Relaxed point defects in Mn3CoSi4 (R3)

Each is one defect in a periodic cell, named by the atoms that it adds and removes. Nearby atoms may have rearranged, and its site needn't be the most stable one. Unless it was free, the lattice is the bulk crystal's, which may come from another functional.

One interstitial N atom (Co8Mn24NSi32, net moment 47.9 μB), relaxed in r2SCAN with the lattice free:
65
Lattice="6.3952 3.6896 5.2229 -6.3943 3.7308 5.1925 0.036 -7.4439 5.2245" pbc="T T T"
Si -0.027 -0.25 1.725
Mn 0.696 -2.286 2.597
Mn -2.24 0.538 2.585
Mn 1.594 1.68 2.651
N -0.275 0.993 2.92
Si 2.242 -0.722 3.339
Si -1.567 -1.684 3.352
Si 0.009 -3.691 4.34
Co 0.133 -0.152 4.31
Si -3.159 1.869 4.327
Si 3.225 1.822 4.389
Mn -5.48 2.412 5.089
Mn 0.688 -6.032 5.166
Mn -2.326 -3.125 5.212
Mn 1.653 -1.999 5.249
Mn 3.9 -0.49 5.225
Mn -2.515 -0.448 5.187
Mn 0.897 2.401 5.239
Mn -1.554 3.585 5.189
Mn 4.832 3.58 5.19
Si -1.628 -5.294 5.932
Si 2.22 -4.342 6.014
Si -4.829 0.241 5.985
Si -0.968 1.222 5.992
Si 5.427 1.205 5.971
Si -3.787 4.072 5.958
Si 2.623 4.053 5.973
Si -0.597 -1.498 6.075
Si 1.641 0.196 6.054
Co 0.02 -3.685 6.572
Co -3.191 1.842 6.558
Co 3.21 1.823 6.647
Si -3.216 -1.813 7.035
Si -0.035 3.697 7.027
Si 3.216 -1.915 7.052
Mn 3.901 -4.176 7.84
Mn -2.528 -4.071 7.782
Mn -5.549 -1.337 7.806
Mn 4.837 -0.186 7.803
Mn -1.608 -0.067 7.836
Mn 0.707 1.421 7.832
Mn -2.349 4.21 7.807
Mn 1.635 5.445 7.797
Mn 0.93 -1.371 7.868
Si -0.498 -4.785 8.53
Si -4.782 -3.444 8.488
Si 5.375 -2.52 8.523
Si -3.82 0.305 8.531
Si -1.585 2.115 8.527
Si -0.636 5.872 8.513
Si 1.705 -3.476 8.559
Si -1.053 -2.312 8.591
Si 2.62 0.311 8.573
Si 2.227 3.112 8.555
Co -3.201 -1.867 9.331
Co 3.241 -1.852 9.329
Co 0.034 3.696 9.288
Si 0.012 -0.016 9.574
Mn 0.694 -2.329 10.428
Mn -2.31 0.539 10.397
Mn 1.66 1.733 10.4
Si -1.629 -1.656 11.227
Si 2.213 -0.617 11.178
Si -0.555 2.185 11.161
Co 0.009 -0.045 11.807
